Relaxed structures: GaAs/In0.4375Ga0.5625As0.8125P0.1875 on GaAs(001)

Each layer is strained to the substrate's lattice, and an alloy is one quasirandom cell.

A superlattice of the two layers (As43Ga36In12P5), relaxed in r2SCAN:
96
Lattice="7.9917 0 0 0 7.9917 0 0 0 34.7906" pbc="T T T"
Ga 7.985 4.073 0.691
Ga 0.006 7.91 0.714
Ga 4 4.042 0.766
Ga 3.989 7.947 0.766
As 1.979 4.032 2.136
As 6.011 4.029 2.144
As 6.006 7.958 2.142
As 1.984 7.956 2.153
Ga 1.984 2.001 3.518
Ga 6.006 1.997 3.519
Ga 1.992 5.99 3.585
Ga 5.997 5.994 3.582
As -0.001 1.998 4.948
As 3.995 1.998 4.925
As 3.996 5.992 4.975
As 7.99 5.993 4.984
Ga -0.001 0.007 6.368
Ga 3.994 0.009 6.361
Ga 3.995 3.985 6.361
Ga 7.99 3.989 6.369
As 1.996 0.005 7.772
As 5.993 0.005 7.771
As 1.998 3.992 7.77
As 5.992 3.992 7.769
Ga 1.995 1.999 9.177
Ga 5.995 2 9.176
Ga 1.996 5.993 9.176
Ga 5.995 5.992 9.175
As 3.995 1.999 10.571
As 7.99 2.004 10.586
As 3.996 5.995 10.58
As 7.99 5.988 10.596
Ga 3.998 0.008 11.979
Ga 7.988 0.008 11.99
Ga 0 3.988 12.016
Ga 3.993 3.99 11.977
As 2.003 0.015 13.382
As 5.987 0.015 13.395
As 2.02 3.982 13.41
As 5.969 3.983 13.405
Ga 2.022 1.984 14.834
Ga 5.966 1.995 14.839
Ga 2.013 6.008 14.773
Ga 5.975 5.998 14.78
As 0.001 5.988 16.117
As 0 2.017 16.192
As 3.992 6.059 16.198
As 3.992 1.926 16.303
Ga 3.999 7.935 17.737
In 0.037 4.039 17.805
In 3.962 4.045 17.825
In 7.977 7.965 17.762
As 2.099 7.896 19.245
As 5.883 7.887 19.282
P 1.989 4.105 19.383
As 6.005 4.105 19.402
In 2.035 2.004 20.76
In 5.948 1.968 20.828
Ga 1.985 5.997 20.773
Ga 6.005 6.028 20.866
P 0.036 6.084 22.146
As 0.02 1.901 22.347
As 3.955 5.985 22.252
As 3.967 2.018 22.465
In 0.065 4.084 23.733
Ga 0.041 7.89 23.677
Ga 3.97 7.94 23.724
Ga 3.932 4.056 23.781
As 6.008 7.88 25.059
As 5.898 4.098 25.174
As 1.999 7.965 25.159
P 2.101 4.009 25.262
Ga 2.045 2.007 26.58
In 5.967 1.961 26.626
Ga 2.038 5.975 26.576
Ga 5.957 6.022 26.61
As 0.011 5.98 27.909
As 3.983 6.083 28.042
As 0.122 2.029 28.052
As 3.892 1.904 28.192
In 0.059 4.064 29.638
In 0.026 7.945 29.573
Ga 3.954 7.923 29.628
In 3.944 4.057 29.658
As 5.913 7.882 31.088
P 1.99 4.128 31.243
As 6.006 4.1 31.207
As 2.067 7.869 31.155
In 2.011 2.022 32.606
In 5.973 1.963 32.635
Ga 1.962 5.975 32.687
Ga 6.026 6.02 32.679
As 3.996 5.995 34.081
P 7.989 6.009 34.056
As 0.005 1.984 34.218
As 3.984 1.999 34.257
